Relaxed structures: Immm LiC(101) on P63mc GaN(10-10)

4 cells of LiC(101) on 4 of GaN(10-10), with [13-1] along [2-42-3]; the film is strained by +4.7% and +2.0% in the plane and −1.1% along its normal. The learned potential PET-MAD placed the film on the substrate, for up to three pairs of terminations. DFT then relaxed up to 6 Å on each side of the interface, with the rest of the substrate held and the rest of the film rigid, and the same atoms of each slab alone.

The interface (56 C, 56 Ga, 56 Li and 56 N atoms), relaxed in r2SCAN+rVV10:
224
Lattice="6.3647 5.1828 0 -6.3647 5.1828 0 0 0 51.84" pbc="T T F"
N -3.182 3.224 6.604
N 0 3.224 6.604
N 3.183 3.224 6.604
N 0 8.407 6.604
Ga -3.184 5.015 6.868
Ga -0.001 5.015 6.868
Ga 3.181 5.015 6.868
Ga -0.001 10.198 6.868
Ga -1.59 2.605 7.409
Ga 1.593 2.605 7.409
Ga -1.59 7.788 7.409
Ga 1.593 7.788 7.409
N -4.774 5.841 7.483
N -1.592 5.841 7.483
N 1.591 5.841 7.483
N 4.773 5.841 7.483
N -1.59 3.223 9.329
N 1.592 3.223 9.329
N -1.59 8.406 9.329
N 1.592 8.406 9.329
Ga -4.774 5.163 9.383
Ga -1.592 5.163 9.383
Ga 1.59 5.163 9.383
Ga 4.773 5.163 9.383
N -0.002 0.646 10.247
Ga -3.181 2.606 10.237
Ga 0.001 2.606 10.237
Ga 3.184 2.606 10.237
N -3.184 5.829 10.247
N -0.002 5.829 10.247
N 3.18 5.829 10.247
Ga 0.001 7.788 10.237
Ga 0 0 12.086
N -3.182 3.23 12.086
N 0 3.23 12.086
N 3.182 3.23 12.086
Ga -3.182 5.183 12.086
Ga 0 5.183 12.086
Ga 3.182 5.183 12.086
N 0 8.413 12.086
Ga -1.591 2.591 13.004
Ga 1.591 2.591 13.004
N -4.774 5.822 13.004
N -1.591 5.822 13.004
N 1.591 5.822 13.004
N 4.774 5.822 13.004
Ga -1.591 7.774 13.004
Ga 1.591 7.774 13.004
N -1.591 3.23 14.842
N 1.591 3.23 14.842
Ga -4.774 5.183 14.842
Ga -1.591 5.183 14.842
Ga 1.591 5.183 14.842
Ga 4.774 5.183 14.842
N -1.591 8.413 14.842
N 1.591 8.413 14.842
N 0 0.639 15.76
Ga -3.182 2.591 15.76
Ga 0 2.591 15.76
Ga 3.182 2.591 15.76
N -3.182 5.822 15.76
N 0 5.822 15.76
N 3.182 5.822 15.76
Ga 0 7.774 15.76
Ga 0 0 17.598
N -3.182 3.23 17.598
N 0 3.23 17.598
N 3.182 3.23 17.598
Ga -3.182 5.183 17.598
Ga 0 5.183 17.598
Ga 3.182 5.183 17.598
N 0 8.413 17.598
Ga -1.591 2.591 18.516
Ga 1.591 2.591 18.516
N -4.774 5.822 18.516
N -1.591 5.822 18.516
N 1.591 5.822 18.516
N 4.774 5.822 18.516
Ga -1.591 7.774 18.516
Ga 1.591 7.774 18.516
Ga -4.767 5.191 20.34
N -1.576 3.237 20.358
N 1.579 3.24 20.358
Ga -1.592 5.188 20.363
Ga 1.6 5.191 20.371
Ga 4.76 5.193 20.352
N -1.602 8.416 20.354
N 1.607 8.414 20.355
N 0.001 0.652 21.206
Ga -3.148 2.576 21.249
Ga 0.001 7.75 21.192
Ga 0.004 2.6 21.308
Ga 3.152 2.59 21.251
N -3.19 5.826 21.255
N 0.002 5.813 21.281
N 3.187 5.815 21.297
Ga 0.004 0.05 23.036
N -3.159 3.246 23.108
N 3.175 3.248 23.119
Ga -3.249 5.203 23.129
N 0 8.439 23.079
N 0.006 3.225 23.176
Ga -0.001 5.16 23.173
Ga 3.241 5.203 23.217
Ga -1.592 7.623 23.693
Ga 1.602 7.652 23.691
N -4.816 5.821 24.011
N -1.623 5.811 23.975
N 1.597 5.848 24.03
N 4.85 5.8 24.034
Ga -1.593 2.522 24.072
Ga 1.613 2.546 24.085
Li 0.094 0.473 25.42
Li -2.159 5.219 25.756
C -1.858 2.977 26.023
C 1.838 3.255 25.974
Li 1.383 5.561 25.959
Li -1.969 8.623 26.983
C 2.072 3.713 27.112
C -0.297 6.525 27.117
C -2.217 3.007 27.217
C -1.538 6.515 27.287
C -0.284 9.901 27.275
C -5.543 5.285 27.419
Li -0.401 4.279 27.821
Li 4.746 6.211 27.834
Li -3.836 6.622 27.785
Li 1.005 8.205 27.845
Li 2.221 4.086 29.27
Li -2.584 2.929 29.375
Li -5.766 5.337 29.546
Li -1.007 6.641 29.451
C 3.708 5.671 29.994
C 2.115 1.732 30.108
C -1.046 4.358 30.111
C 0.172 4.647 30.067
C 4.898 6.05 30.105
C -3.056 7.298 30.098
C 0.538 8.181 30.125
C 1.738 8.539 30.102
Li 0.072 2.355 30.782
Li -3.115 4.942 30.793
Li 1.674 6.197 30.75
Li -1.548 8.812 30.759
Li -0.505 4.643 32.347
Li 4.268 5.939 32.347
Li -3.688 7.235 32.347
Li 1.086 8.53 32.347
C -0.592 2.369 33.036
C 0.643 2.58 33.041
C 4.182 3.665 33.036
C -3.774 4.961 33.036
C -2.54 5.171 33.041
C 0.999 6.256 33.036
C 2.234 6.467 33.041
C -0.949 9.059 33.041
Li -2.631 2.895 33.727
Li 2.143 4.191 33.727
Li -5.813 5.486 33.727
Li -1.039 6.782 33.727
Li -0.01 2.627 35.287
Li 4.764 3.923 35.287
Li -3.192 5.219 35.287
Li 1.581 6.515 35.287
C -0.097 0.353 35.976
C -3.279 2.945 35.976
C -2.045 3.156 35.98
C 1.495 4.24 35.976
C 2.729 4.451 35.98
C -5.227 5.747 35.98
C -1.688 6.832 35.976
C -0.453 7.043 35.98
Li 2.638 2.175 36.666
Li -0.544 4.766 36.666
Li 4.229 6.062 36.666
Li 1.047 8.653 36.666
Li 0.485 0.612 38.226
Li -2.697 3.203 38.226
Li 2.076 4.499 38.226
Li -1.106 7.09 38.226
C 1.99 2.225 38.915
C -1.193 4.816 38.915
C 0.042 5.027 38.919
C 3.581 6.112 38.915
C 4.815 6.322 38.919
C -3.141 7.618 38.919
C 0.399 8.703 38.915
C 1.633 8.914 38.919
Li -0.049 2.75 39.605
Li 4.724 4.046 39.605
Li -3.231 5.341 39.605
Li 1.542 6.637 39.605
Li 2.557 2.468 41.164
Li -0.626 5.059 41.164
Li 4.148 6.355 41.164
Li 0.965 8.947 41.164
C -0.702 2.711 41.847
C 4.072 4.006 41.847
C -3.884 5.302 41.847
C 0.889 6.598 41.847
C 0.5 3.053 41.853
C 5.274 4.349 41.853
C -2.682 5.645 41.853
C 2.092 6.94 41.853
Li 0.419 0.723 42.545
Li -2.763 3.314 42.545
Li 2.011 4.61 42.545
Li -1.172 7.202 42.545
Li -0.136 3.014 44.128
Li 4.637 4.309 44.128
Li -3.319 5.605 44.128
Li 1.455 6.901 44.128
C -0.217 0.711 44.8
C 0.986 1.055 44.802
C -3.399 3.302 44.8
C -2.196 3.647 44.802
C 1.374 4.598 44.8
C 2.577 4.942 44.802
C -1.808 7.189 44.8
C -0.605 7.534 44.802
Li 2.485 2.665 45.248
Li -0.697 5.256 45.248
Li 4.076 6.552 45.248
Li 0.894 9.143 45.248

The strained slab of Immm LiC(101) alone (56 C and 56 Li atoms), relaxed in r2SCAN+rVV10:
112
Lattice="6.3647 5.1828 0 -6.3647 5.1828 0 0 0 32" pbc="T T F"
Li 0.13 2.182 6.719
Li -3.053 4.774 6.719
Li 1.721 6.069 6.719
Li -1.462 8.661 6.719
C -1.935 2.822 7.169
C 1.633 3.775 7.164
C 2.838 4.118 7.169
C -5.118 5.413 7.169
C -1.55 6.367 7.164
C -0.344 6.709 7.169
C 3.224 7.662 7.164
C 0.042 10.254 7.164
Li -0.425 4.392 7.846
Li 4.348 5.688 7.845
Li -3.608 6.984 7.846
Li 1.166 8.279 7.845
Li -2.564 2.8 9.437
Li 2.209 4.096 9.437
Li -5.747 5.392 9.437
Li -0.973 6.687 9.437
C 2.129 1.756 10.11
C -1.053 4.347 10.11
C 0.152 4.691 10.12
C 3.72 5.643 10.11
C 4.925 5.987 10.12
C -3.031 7.282 10.12
C 0.538 8.235 10.111
C 1.743 8.578 10.12
Li 0.072 2.342 10.804
Li -3.11 4.934 10.804
Li 1.663 6.229 10.804
Li -1.519 8.821 10.804
Li -0.499 4.661 12.37
Li 4.274 5.957 12.37
Li -3.682 7.253 12.37
Li 1.092 8.548 12.37
C -0.586 2.387 13.059
C 0.648 2.598 13.063
C 4.188 3.683 13.059
C -3.768 4.979 13.059
C -2.534 5.189 13.063
C 1.005 6.274 13.059
C 2.24 6.485 13.063
C -0.943 9.076 13.063
Li -2.625 2.913 13.749
Li 2.149 4.208 13.749
Li -5.807 5.504 13.749
Li -1.033 6.8 13.749
Li -0.004 2.645 15.309
Li 4.769 3.941 15.309
Li -3.187 5.237 15.309
Li 1.587 6.532 15.309
C -0.091 0.371 15.998
C -3.273 2.963 15.998
C -2.039 3.174 16.003
C 1.5 4.258 15.998
C 2.735 4.469 16.003
C -5.221 5.765 16.003
C -1.682 6.85 15.998
C -0.448 7.061 16.003
Li 2.644 2.192 16.688
Li -0.538 4.784 16.688
Li 4.235 6.08 16.688
Li 1.053 8.671 16.688
Li 0.491 0.629 18.249
Li -2.691 3.221 18.249
Li 2.082 4.516 18.249
Li -1.1 7.108 18.249
C 1.996 2.243 18.938
C -1.187 4.834 18.938
C 0.047 5.045 18.942
C 3.587 6.13 18.938
C 4.821 6.34 18.942
C -3.135 7.636 18.942
C 0.404 8.721 18.938
C 1.639 8.932 18.942
Li -0.043 2.768 19.628
Li 4.73 4.064 19.628
Li -3.226 5.359 19.628
Li 1.548 6.655 19.628
Li 2.562 2.486 21.186
Li -0.62 5.077 21.186
Li 4.154 6.373 21.186
Li 0.971 8.964 21.186
C -0.696 2.729 21.869
C 0.506 3.071 21.876
C 4.077 4.024 21.869
C 5.28 4.367 21.876
C -3.878 5.32 21.869
C -2.676 5.663 21.876
C 0.895 6.616 21.869
C 2.097 6.958 21.876
Li 0.425 0.741 22.568
Li -2.757 3.332 22.568
Li 2.017 4.628 22.568
Li -1.166 7.219 22.568
Li -0.131 3.032 24.151
Li 4.643 4.327 24.151
Li -3.313 5.623 24.151
Li 1.461 6.919 24.151
C -0.211 0.728 24.823
C 0.992 1.073 24.825
C -3.393 3.32 24.823
C -2.191 3.664 24.825
C 1.38 4.615 24.823
C 2.583 4.96 24.825
C -1.802 7.207 24.823
C -0.599 7.552 24.825
Li 2.491 2.683 25.271
Li -0.691 5.274 25.271
Li 4.082 6.57 25.271
Li 0.9 9.161 25.271
